Relaxed crystal structures

Cu2HgGeTe4 (I-4), relaxed in r2SCAN+rVV10:
{"group": "I-4", "cell": {"a": 6.087, "c": 12.197}, "sites": [["Cu", "2a", 0, 0, 0], ["Cu", "2c", 0, 0.5, 0.25], ["Hg", "2b", 0, 0, 0.5], ["Ge", "2d", 0, 0.5, 0.75], ["Te", "8g", 0.2638, 0.2736, 0.3708]]}
